Relaxed structures from a DFT study of a regular O atom near the interface of amorphous Al2O3 on amorphous InGa3Zn2O8

They can include metastable forms and reference structures, such as a clean host or a free molecule. Learned potentials proposed many of the starting structures, and made any amorphous part.

A reaction's end (Al52Ga30HIn10O158Zn20, charge +1), relaxed in r2SCAN:
271
Lattice="11 0 0 0 11 0 0 0 25.3497" pbc="T T T"
O 7.862 9.37 0.216
Ga 8.329 3.924 0.283
O 0.296 9.905 0.283
In 2.517 3.893 0.438
Zn 7.534 0.312 0.649
Zn 3.636 0.667 0.705
O 5.571 7.197 0.66
Ga 9.584 9.094 0.936
Ga 5.533 5.24 0.958
Ga 3.455 7.348 0.995
O 3.679 5.467 1.145
O 8.95 5.491 1.119
O 5.809 3.204 1.199
O 1.529 7.726 1.193
In 0 6.195 1.272
O 8.998 2.841 1.625
O 3.016 2.286 1.681
Zn 10.938 2.87 1.717
O 3.304 10.082 1.726
O 0.377 0.992 1.782
Zn 1.451 9.693 1.913
O 8.992 10.559 2.119
O 6.274 0.354 2.154
O 0.805 4.464 2.323
O 9.87 7.796 2.333
Ga 6.045 2.095 2.611
O 6.011 5.525 2.784
Zn 8.3 6.399 2.759
O 3.943 7.807 2.778
O 7.255 8.005 3.056
Ga 10.287 0.371 3.168
Zn 8.716 3.653 3.318
Ga 5.63 7.295 3.357
In 7.293 10.02 3.445
Ga 2.833 2.006 3.462
Ga 3.86 9.853 3.452
O 0.383 9.827 3.605
O 7.284 2.437 3.937
O 4.658 2.538 3.86
Zn 4.785 4.575 3.895
O 0.949 6.714 3.857
Ga 10.711 8.069 3.971
O 2.872 0.334 4.127
Ga 1.282 4.809 4.08
O 10.012 1.87 4.274
O 8.722 5.248 4.298
Zn 2.795 7.134 4.308
O 5.433 9.756 4.389
O 1.765 2.946 4.58
O 3.12 5.216 4.668
O 8.677 10.677 4.907
O 2.964 8.903 5.036
Zn 1.615 10.338 5.136
Ga 8.316 1.515 5.213
O 5.188 7.22 5.176
Ga 5.497 2.447 5.56
O 5.912 4.258 5.606
O 10.052 7.998 5.653
O 0.533 4.702 5.824
Zn 10.707 2.913 5.87
Ga 4.631 8.848 5.979
O 6.661 1.14 6.113
In 7.814 4.999 6.211
Zn 4.806 5.843 6.403
O 8.758 2.872 6.488
In 2.446 3.852 6.536
Zn 10.764 6.322 6.612
O 4.056 2.429 6.733
In 9.129 9.574 6.687
O 0.571 10.292 6.7
O 4.545 10.445 6.995
O 7.1 9.156 7.211
O 0.957 2.456 7.44
Ga 6.325 10.807 7.39
O 9.197 5.739 7.488
O 1.335 7.053 7.512
O 6.321 6 7.642
O 3.646 5.084 7.74
Zn 1.514 0.591 7.765
O 4.228 8.045 7.782
Ga 0.859 8.75 7.791
O 8.852 0.262 8.052
Ga 4.449 1.913 8.447
In 8.04 2.22 8.466
O 10.116 8.897 8.506
O 6.131 1.162 8.701
Zn 2.92 6.71 8.693
Ga 3.869 9.781 8.675
In 6.195 7.81 8.775
O 3.149 0.737 8.899
Ga 5.463 4.823 8.941
O 2.041 9.522 8.922
O 7.138 3.994 9.096
Ga 0.372 2.739 9.214
Zn 8.791 5.138 9.259
O 9.648 3.217 9.516
O 5.498 9.69 9.63
O 0.254 0.869 9.704
O 4.515 3.289 9.661
O 1.636 3.957 9.793
Ga 9.602 10.9 9.751
O 4.871 6.296 9.945
Ga 9.52 7.898 9.936
O 7.807 7.266 9.971
O 10.143 6.236 10.328
Zn 1.91 0.049 10.37
O 8.219 0.974 10.546
Zn 6.307 0.228 10.561
O 2.232 6.933 10.673
Ga 3.094 3.344 10.809
O 9.79 9.467 11.003
In 0.817 5.422 11.153
O 3.002 9.83 11.339
O 2.452 1.769 11.532
In 9.13 2.571 11.632
Zn 7.787 6.291 11.737
Ga 4.356 6.404 11.728
O 10.998 3.519 11.949
Ga 2.203 8.332 11.936
O 5.322 1.035 12.037
O 3.492 4.686 12.033
O 8.234 4.457 12.143
O 6.028 6.902 12.392
Zn 3.676 0.201 12.523
O 10.291 1.097 12.834
Ga 1.071 1.581 12.801
Ga 9.83 9.088 12.85
O 3.48 7.497 13.02
O 8.476 7.819 12.963
O 0.625 8.333 13.003
O 0.624 5.645 13.277
Ga 6.184 1.863 13.391
O 1.963 0.092 13.504
Ga 6.708 8.233 13.517
O 8.026 2.118 13.617
O 5.98 3.677 13.655
Al 0.045 4.053 13.652
Zn 4.103 4.159 13.749
Al 7.828 4.078 13.822
O 6.551 10.026 13.768
O 1.281 2.873 14.075
Al 0.71 7.056 14.276
O 9.7 10.015 14.433
Ga 9.447 0.934 14.578
O 9.562 4.027 14.598
O 7.511 5.602 14.77
Al 3.741 7.515 14.852
O 4.203 5.709 15.024
O 5.524 1.351 15.1
O 5.763 7.608 15.087
O 3.362 9.318 15.135
Al 2.02 10.501 15.134
O 2.086 6.787 15.292
O 10.34 7.293 15.327
Al 6.476 10.826 15.307
O 3.313 3.431 15.501
Al 5.889 5.778 15.586
Al 8.782 6.498 15.71
Al 1.471 2.501 15.835
O 8.075 0.359 15.904
O 10.57 1.888 15.899
Al 2.579 5.125 15.891
O 2.386 0.984 16.019
Al 9.95 8.998 15.951
O 0.686 9.702 16.037
Al 4.837 2.705 16.123
O 8.262 8.208 16.091
O 0.892 4.253 16.182
Al 9.88 3.567 16.388
O 5.867 4.118 16.43
O 5.739 9.803 16.521
Al 6.582 8.199 16.726
Al 4.064 9.398 16.785
O 8.159 2.87 16.924
O 9.037 5.19 16.926
O 4.079 7.679 17.028
O 6.707 6.348 17.154
Al 7.372 4.41 17.328
Al 8.019 1.212 17.458
O 2.705 5.31 17.637
O 4.476 1.99 17.663
O 2.886 10.272 17.681
O 1.622 2.447 17.841
Al 1.181 9.624 17.758
Al 2.899 1.104 17.879
O 10.215 9.069 18.039
O 10.4 3.479 18.223
Al 1.226 4.359 18.212
Al 2.926 6.984 18.157
O 6.625 0.554 18.312
O 1.471 7.978 18.251
O 9.377 0.923 18.533
O 0.169 5.768 18.541
O 6.846 8.474 18.475
Al -0.001 1.826 18.582
O 0.669 0.046 18.726
Al 9.534 5.076 18.937
Al 7.267 6.748 18.902
Al 10.805 7.444 18.944
O 7.58 4.771 19.058
O 9.017 6.898 19.12
Al 5.299 1.536 19.23
Al 9.82 10.375 19.248
Al 6.403 10.006 19.392
O 4.722 9.351 19.592
O 3.55 0.932 19.651
O 3.522 6.82 19.789
H 8.264 8.854 19.822
O 1.917 4.278 20.029
O 6.001 6.391 20.091
O 8.208 9.808 20.064
O 6.103 2.859 20.18
O 0.575 1.892 20.286
Al 6.207 4.654 20.54
Al 1.012 0.157 20.582
O 5.922 0.397 20.592
Al 4.962 7.819 20.586
O 2.13 9.764 20.617
O 9.873 4.744 20.659
O 0.233 7.514 20.679
Al 3.809 10.441 20.669
Al 3.006 5.484 20.793
O 10.433 10.399 20.894
Al 1.402 3.07 21.229
O 4.428 4.565 21.356
O 6.399 8.654 21.381
Al 0.125 5.837 21.536
Al 1.788 8.162 21.544
Al 6.726 1.735 21.56
O 1.882 6.271 21.916
O 3.684 8.264 21.863
O 8.393 2.386 21.965
O 7.271 4.883 22.028
Al 7.689 9.607 21.958
Al 8.962 4.249 22.109
O 2.758 2.46 22.251
O 1.086 0.406 22.356
O 0.49 3.995 22.392
O 4.003 10.969 22.452
Al 4.218 3.38 22.656
Al 10.681 10.21 22.688
O 7.143 0.127 22.773
O 9.849 5.982 22.811
O 9.16 9.064 22.778
O 5.716 2.454 22.85
Al 2.578 0.847 23.07
O 0.876 8.825 23.052
O 5.071 6.405 23.327
Al 6.637 5.775 23.428
Al 4.275 7.917 23.464
Al 5.462 10.833 23.495
Al 8.785 1.756 23.591
Al 9.323 7.457 23.578
O 9.343 3.614 23.946
O 10.059 0.558 23.959
O 7.636 7.124 24.015
Al 0.119 3.986 24.08
O 5.495 9.142 24.051
O 4.107 3.488 24.42
O 2.965 8.031 24.629
O 2.196 0.57 24.73
Al 5.76 2.599 24.765
O 6.699 4.608 24.819
Al 1.135 8.392 24.796
O 5.196 0.857 24.904
O 7.581 1.96 24.883
O 0.971 5.197 25.001
O 10.341 7.707 25.006
O 0.61 2.625 25.104
Al 6.646 8.211 25.051
Al 0.493 0.768 25.277

A reaction's end (Al52Ga30HIn10O158Zn20, charge +1), relaxed in r2SCAN:
271
Lattice="11 0 0 0 11 0 0 0 25.3497" pbc="T T T"
O 7.87 9.369 0.207
Ga 8.351 3.929 0.307
O 0.291 9.915 0.278
In 2.518 3.906 0.447
Zn 7.554 0.317 0.663
Zn 3.607 0.684 0.708
O 5.6 7.182 0.692
Ga 9.589 9.099 0.935
Ga 5.53 5.234 0.985
Ga 3.438 7.348 1.021
O 8.964 5.495 1.136
O 5.793 3.201 1.213
O 3.676 5.473 1.176
O 1.522 7.745 1.208
In 0.007 6.204 1.279
O 9.005 2.835 1.637
O 2.996 2.294 1.688
Zn 10.95 2.871 1.73
O 3.299 10.087 1.719
O 0.369 0.99 1.78
Zn 1.441 9.722 1.915
O 8.988 10.562 2.118
O 6.282 0.353 2.158
O 0.81 4.47 2.326
O 9.869 7.802 2.331
Ga 6.041 2.09 2.62
O 6.013 5.519 2.808
Zn 8.307 6.401 2.778
O 3.943 7.816 2.789
O 7.259 8.004 3.075
Ga 10.277 0.376 3.174
Zn 8.726 3.643 3.336
Ga 5.631 7.295 3.36
Ga 3.855 9.853 3.447
Ga 2.83 2.012 3.471
In 7.29 10.02 3.453
O 0.377 9.836 3.607
O 7.28 2.439 3.945
O 4.654 2.537 3.868
Zn 4.781 4.574 3.913
O 0.95 6.719 3.858
Ga 10.712 8.076 3.968
O 2.864 0.335 4.118
Ga 1.28 4.814 4.086
O 10.005 1.883 4.272
O 8.726 5.243 4.309
Zn 2.793 7.139 4.33
O 5.427 9.763 4.388
O 1.76 2.951 4.585
O 3.116 5.219 4.679
O 8.683 10.686 4.904
O 2.96 8.913 5.04
Zn 1.611 10.348 5.137
Ga 8.311 1.518 5.221
O 5.177 7.226 5.179
Ga 5.494 2.446 5.569
O 5.908 4.258 5.62
O 10.034 7.997 5.641
O 0.527 4.705 5.827
Zn 10.704 2.915 5.875
Ga 4.629 8.859 5.981
O 6.658 1.138 6.12
In 7.809 5 6.22
Zn 4.8 5.852 6.409
O 8.757 2.87 6.496
In 2.441 3.857 6.543
Zn 10.753 6.329 6.602
O 4.05 2.433 6.735
In 9.124 9.575 6.686
O 0.553 10.297 6.69
O 4.54 10.454 6.995
O 7.09 9.16 7.198
O 0.954 2.455 7.44
Ga 6.318 10.809 7.405
O 9.194 5.742 7.494
O 1.343 7.059 7.47
O 6.316 6.009 7.646
O 3.642 5.091 7.746
Zn 1.505 0.584 7.77
O 4.219 8.053 7.788
Ga 0.857 8.748 7.774
O 8.845 0.256 8.064
Ga 4.444 1.921 8.45
In 8.036 2.221 8.472
O 10.116 8.871 8.482
O 6.127 1.174 8.704
Zn 2.9 6.713 8.694
Ga 3.861 9.791 8.675
In 6.187 7.822 8.772
O 3.147 0.745 8.901
Ga 5.455 4.831 8.941
O 2.027 9.543 8.9
O 7.132 4 9.089
Ga 0.37 2.74 9.211
Zn 8.781 5.131 9.259
O 9.648 3.22 9.518
O 5.5 9.71 9.616
O 0.251 0.874 9.704
O 4.511 3.298 9.661
O 1.628 3.961 9.794
Ga 9.596 10.919 9.764
Ga 9.513 7.907 9.921
O 4.865 6.303 9.953
O 7.79 7.312 9.976
Zn 1.909 0.055 10.372
O 10.086 6.233 10.36
Zn 6.303 0.239 10.566
O 8.213 0.988 10.552
O 2.14 6.946 10.612
Ga 3.088 3.353 10.809
O 9.804 9.475 10.989
In 0.783 5.418 11.148
O 3.007 9.822 11.319
O 2.45 1.771 11.522
In 9.134 2.582 11.641
Zn 7.844 6.306 11.729
Ga 4.431 6.374 11.749
Ga 2.208 8.31 11.889
O 5.318 1.036 12.046
O 10.997 3.526 11.968
O 3.516 4.686 12.031
O 8.23 4.461 12.138
O 6.08 6.897 12.402
Zn 3.675 0.188 12.52
O 10.291 1.092 12.818
Ga 1.07 1.579 12.791
Ga 9.858 9.104 12.836
O 3.497 7.477 12.97
O 8.511 7.83 12.964
O 0.645 8.339 12.99
O 0.642 5.647 13.271
Ga 6.183 1.875 13.393
O 1.96 0.087 13.489
Ga 6.745 8.242 13.518
O 8.029 2.123 13.616
O 5.987 3.688 13.649
Al 0.069 4.06 13.681
Zn 4.106 4.136 13.75
Al 7.828 4.09 13.819
O 6.58 10.037 13.761
O 1.297 2.857 14.066
Al 0.723 7.063 14.261
O 9.726 10.026 14.423
Ga 9.454 0.946 14.57
O 9.557 4.045 14.588
O 7.51 5.604 14.783
Al 3.754 7.503 14.8
O 4.215 5.706 15.002
O 5.526 1.365 15.104
O 5.778 7.619 15.074
O 3.373 9.31 15.069
Al 2.012 10.486 15.118
O 2.106 6.798 15.268
O 10.358 7.289 15.319
Al 6.497 10.851 15.294
O 3.311 3.426 15.49
Al 5.888 5.788 15.6
Al 8.801 6.495 15.701
Al 1.477 2.507 15.834
O 8.091 0.371 15.898
O 10.563 1.904 15.884
Al 2.57 5.124 15.861
Al 9.973 9.003 15.928
O 2.329 0.954 16.037
O 0.703 9.668 16.038
O 0.871 4.281 16.105
O 8.293 8.214 16.077
Al 4.817 2.698 16.154
Al 9.886 3.582 16.377
O 5.855 4.124 16.459
O 5.767 9.819 16.501
Al 6.613 8.221 16.706
Al 4.095 9.383 16.697
O 8.169 2.882 16.93
O 9.04 5.198 16.927
O 4.106 7.674 17.004
O 6.713 6.379 17.162
Al 7.373 4.417 17.34
Al 8.067 1.224 17.455
O 2.705 5.308 17.604
O 4.398 1.964 17.666
O 2.975 10.208 17.665
O 1.625 2.533 17.796
Al 1.208 9.639 17.766
Al 2.773 1.04 17.918
Al 2.922 6.985 18.103
O 10.264 9.126 18.117
O 10.391 3.477 18.211
Al 1.241 4.354 18.21
O 1.482 7.978 18.237
O 6.631 0.641 18.305
O 6.917 8.548 18.439
O 9.447 0.828 18.49
O 0.201 5.767 18.549
O 0.975 0.203 18.604
Al 0.014 1.815 18.553
Al 9.556 5.081 18.921
Al 7.322 6.83 18.88
Al 10.826 7.46 18.95
O 7.569 4.794 19.068
O 9.061 6.883 19.089
Al 5.235 1.593 19.219
Al 6.475 10.098 19.313
Al 9.555 10.264 19.352
O 3.475 0.965 19.673
O 3.526 6.788 19.741
O 4.87 9.338 19.738
O 1.925 4.256 20.023
O 6.061 6.464 20.111
O 6.09 2.886 20.181
O 8.033 10.078 20.221
O 0.543 1.892 20.27
Al 1.085 0.15 20.484
Al 6.239 4.676 20.524
O 5.772 0.45 20.584
Al 4.867 7.763 20.551
O 2.223 9.747 20.611
O 9.876 4.75 20.651
O 0.258 7.515 20.683
Al 3.899 10.525 20.682
Al 2.996 5.466 20.774
O 10.521 10.337 20.8
Al 1.387 3.05 21.221
O 4.447 4.606 21.349
Al 0.131 5.844 21.523
H 7.004 7.561 21.544
Al 1.812 8.166 21.541
Al 6.681 1.731 21.568
O 6.543 8.402 21.658
O 1.891 6.253 21.905
O 3.716 8.168 21.89
Al 7.767 9.696 21.925
O 8.366 2.388 21.978
O 7.289 4.924 22.03
Al 8.973 4.254 22.1
O 1.113 0.412 22.282
O 2.766 2.484 22.254
O 0.473 3.982 22.387
O 3.996 10.95 22.495
Al 10.736 10.222 22.625
Al 4.218 3.424 22.665
O 7.04 0.103 22.755
O 9.86 6.004 22.799
O 9.202 9.096 22.767
O 5.713 2.498 22.864
O 0.912 8.839 23.047
Al 2.574 0.86 23.054
O 5.092 6.353 23.406
Al 6.663 5.738 23.486
Al 4.28 7.859 23.505
Al 8.817 1.803 23.603
Al 9.344 7.48 23.575
Al 5.429 10.81 23.56
O 10.085 0.584 23.918
O 9.347 3.635 23.951
O 7.661 7.113 24.026
Al 0.129 3.998 24.079
O 5.467 9.116 24.095
O 4.106 3.513 24.433
O 2.958 8 24.644
O 2.178 0.582 24.712
Al 5.761 2.607 24.774
Al 1.138 8.402 24.798
O 5.18 0.874 24.93
O 7.591 1.944 24.881
O 6.723 4.58 24.854
O 0.978 5.209 25
O 10.356 7.712 25.004
O 0.6 2.637 25.112
Al 6.657 8.197 25.064
Al 0.482 0.776 25.268

A reaction's end (Al52Ga30HIn10O158Zn20, charge +1), relaxed in HSE06:
271
Lattice="11 0 0 0 11 0 0 0 25.3497" pbc="T T T"
O 7.864 9.361 0.207
Ga 8.339 3.953 0.269
O 0.292 9.905 0.273
In 2.535 3.892 0.406
Zn 7.504 0.296 0.632
O 5.574 7.2 0.615
Zn 3.624 0.677 0.693
Ga 5.537 5.25 0.94
Ga 9.583 9.092 0.93
Ga 3.464 7.346 0.966
O 3.685 5.47 1.096
O 8.955 5.517 1.1
O 5.812 3.202 1.186
O 1.533 7.721 1.165
In 10.998 6.2 1.251
O 9.006 2.878 1.607
O 3 2.305 1.675
Zn 10.95 2.888 1.678
O 3.295 10.11 1.743
O 0.361 1.004 1.752
Zn 1.45 9.685 1.895
O 8.992 10.547 2.123
O 6.288 0.362 2.164
O 0.768 4.491 2.334
O 9.885 7.8 2.325
Ga 6.058 2.103 2.605
O 3.953 7.812 2.74
O 5.996 5.542 2.76
Zn 8.305 6.409 2.754
O 7.252 8.014 3.045
Ga 10.29 0.385 3.139
Zn 8.719 3.644 3.319
Ga 5.628 7.311 3.344
In 7.298 10.02 3.442
Ga 2.843 2.025 3.46
Ga 3.863 9.884 3.456
O 0.382 9.844 3.593
O 4.669 2.55 3.849
O 7.29 2.434 3.932
Zn 4.794 4.588 3.895
O 0.952 6.739 3.871
Ga 10.713 8.086 3.967
O 2.881 0.361 4.136
Ga 1.282 4.83 4.076
O 10.005 1.852 4.275
O 8.694 5.246 4.291
Zn 2.808 7.144 4.267
O 5.439 9.743 4.373
O 1.776 2.968 4.571
O 3.12 5.227 4.649
O 8.637 10.672 4.931
O 2.975 8.915 5.003
Zn 1.615 10.334 5.12
Ga 8.308 1.51 5.215
O 5.172 7.219 5.157
Ga 5.486 2.457 5.558
O 5.913 4.263 5.604
O 10.046 8.027 5.645
O 0.534 4.71 5.813
Zn 10.694 2.929 5.877
Ga 4.626 8.845 5.963
O 6.646 1.155 6.113
In 7.807 4.991 6.2
Zn 4.806 5.854 6.411
O 8.75 2.862 6.488
In 2.441 3.861 6.518
Zn 10.76 6.338 6.604
O 4.053 2.445 6.733
In 9.114 9.574 6.698
O 0.608 10.299 6.711
O 4.547 10.436 6.981
O 7.101 9.17 7.235
Ga 6.316 10.815 7.379
O 0.955 2.488 7.45
O 9.188 5.725 7.461
O 1.308 7.074 7.533
O 3.621 5.089 7.725
O 6.313 6 7.651
Zn 1.503 0.623 7.768
O 4.232 8.042 7.765
Ga 0.857 8.773 7.816
O 8.856 0.269 8.063
Ga 4.445 1.918 8.443
In 8.04 2.218 8.473
O 10.108 8.907 8.511
O 6.125 1.162 8.696
Zn 2.9 6.709 8.69
Ga 3.872 9.776 8.654
In 6.184 7.811 8.777
O 3.151 0.732 8.882
O 2.061 9.5 8.949
Ga 5.46 4.827 8.95
O 7.13 3.987 9.081
Ga 0.368 2.747 9.227
Zn 8.79 5.138 9.236
O 9.643 3.214 9.521
O 4.492 3.296 9.648
O 5.483 9.687 9.626
O 0.261 0.871 9.694
O 1.618 3.959 9.835
Ga 9.606 10.915 9.76
Ga 9.501 7.91 9.937
O 4.864 6.296 9.951
O 7.795 7.267 9.967
O 10.126 6.248 10.326
Zn 1.933 0.051 10.368
Zn 6.299 0.234 10.56
O 8.227 0.987 10.553
O 2.218 6.912 10.701
Ga 3.088 3.349 10.824
O 9.775 9.471 11.009
In 0.78 5.428 11.166
O 2.975 9.823 11.38
O 2.446 1.769 11.543
In 9.129 2.575 11.649
Ga 4.354 6.397 11.737
Zn 7.777 6.295 11.751
O 10.973 3.536 11.964
O 3.534 4.671 12.043
Ga 2.199 8.312 11.956
O 5.335 1.022 12.064
O 8.217 4.448 12.159
O 6.02 6.911 12.401
Zn 3.686 0.179 12.545
Ga 1.087 1.57 12.833
O 10.305 1.112 12.853
Ga 9.826 9.076 12.857
O 3.479 7.483 13.038
O 8.464 7.826 12.968
O 0.615 8.317 13.013
O 0.616 5.639 13.287
Ga 6.196 1.846 13.417
O 1.98 0.099 13.543
Ga 6.701 8.229 13.534
O 8.036 2.106 13.625
O 5.994 3.656 13.694
Al 0.038 4.048 13.666
Al 7.829 4.07 13.839
Zn 4.127 4.161 13.767
O 6.544 10.018 13.798
O 1.28 2.879 14.088
Al 0.706 7.044 14.288
O 9.7 10.013 14.436
Ga 9.448 0.934 14.587
O 9.558 4.022 14.615
O 7.514 5.593 14.792
Al 3.738 7.505 14.874
O 4.208 5.705 15.046
O 5.53 1.342 15.121
O 5.771 7.599 15.107
O 3.366 9.308 15.155
Al 2.031 10.496 15.167
O 2.084 6.768 15.298
O 10.333 7.284 15.333
Al 6.478 10.817 15.334
O 3.322 3.426 15.51
Al 5.893 5.775 15.607
Al 8.777 6.492 15.735
Al 1.465 2.501 15.848
O 8.076 0.359 15.916
O 10.569 1.888 15.905
Al 2.585 5.112 15.902
Al 9.954 8.992 15.946
O 2.381 0.989 16.038
O 0.685 9.693 16.044
Al 4.841 2.701 16.139
O 8.271 8.205 16.11
O 0.898 4.247 16.194
Al 9.876 3.556 16.401
O 5.868 4.116 16.455
O 5.741 9.789 16.541
Al 6.591 8.193 16.741
Al 4.068 9.382 16.806
O 8.16 2.863 16.944
O 9.04 5.181 16.941
O 4.07 7.663 17.029
O 6.721 6.343 17.165
Al 7.377 4.404 17.339
Al 8.017 1.203 17.473
O 2.703 5.301 17.645
O 4.478 1.977 17.672
O 2.876 10.266 17.672
Al 1.175 9.614 17.765
Al 2.897 1.098 17.884
O 1.621 2.445 17.851
O 10.23 9.063 18.05
O 10.404 3.477 18.23
Al 1.222 4.352 18.212
Al 2.919 6.973 18.158
O 6.632 0.539 18.334
O 1.473 7.97 18.26
O 9.389 0.921 18.531
O 0.172 5.763 18.549
O 6.843 8.457 18.492
Al 0.004 1.825 18.584
O 0.672 0.043 18.728
Al 9.538 5.075 18.939
Al 7.273 6.738 18.915
Al 10.807 7.438 18.95
O 7.577 4.769 19.068
O 9.022 6.89 19.12
Al 5.302 1.515 19.233
Al 9.836 10.377 19.246
Al 6.399 9.975 19.44
O 3.548 0.917 19.65
O 4.7 9.348 19.567
O 3.533 6.806 19.782
H 8.274 8.862 19.794
O 1.92 4.278 20.031
O 8.232 9.809 20.047
O 6.01 6.388 20.108
O 6.103 2.851 20.181
O 0.582 1.889 20.286
Al 6.209 4.645 20.542
Al 1.014 0.157 20.58
O 5.916 0.394 20.602
Al 4.957 7.817 20.561
O 2.121 9.758 20.617
O 9.874 4.741 20.661
O 0.233 7.505 20.682
Al 3.799 10.425 20.665
Al 3.012 5.479 20.792
O 10.436 10.405 20.893
Al 1.407 3.069 21.224
O 6.402 8.713 21.297
O 4.43 4.553 21.356
Al 0.133 5.827 21.53
Al 1.784 8.157 21.538
Al 6.733 1.734 21.551
O 3.69 8.274 21.843
O 1.89 6.273 21.907
Al 7.703 9.618 21.936
O 8.394 2.389 21.962
O 7.272 4.875 22.029
Al 8.963 4.249 22.107
O 2.758 2.455 22.247
O 1.087 0.403 22.351
O 0.5 4.001 22.384
O 3.998 10.967 22.444
Al 4.226 3.359 22.643
Al 10.684 10.21 22.68
O 7.16 0.13 22.759
O 5.716 2.43 22.846
O 9.86 5.978 22.808
O 9.162 9.063 22.762
O 0.874 8.823 23.044
Al 2.577 0.842 23.06
O 5.086 6.429 23.289
Al 6.638 5.779 23.417
Al 4.281 7.932 23.445
Al 5.47 10.849 23.468
Al 8.781 1.755 23.584
Al 9.335 7.459 23.562
O 10.059 0.559 23.944
O 9.346 3.616 23.938
O 7.643 7.131 23.981
O 5.516 9.151 24.008
Al 0.121 3.986 24.066
O 4.118 3.475 24.404
O 2.974 8.049 24.613
O 2.192 0.569 24.717
Al 5.767 2.586 24.761
O 6.705 4.623 24.815
Al 1.136 8.399 24.785
O 5.202 0.844 24.898
O 7.582 1.954 24.873
O 0.974 5.178 25.004
O 10.344 7.713 24.993
Al 6.653 8.212 25.016
O 0.617 2.623 25.078
Al 0.489 0.769 25.256
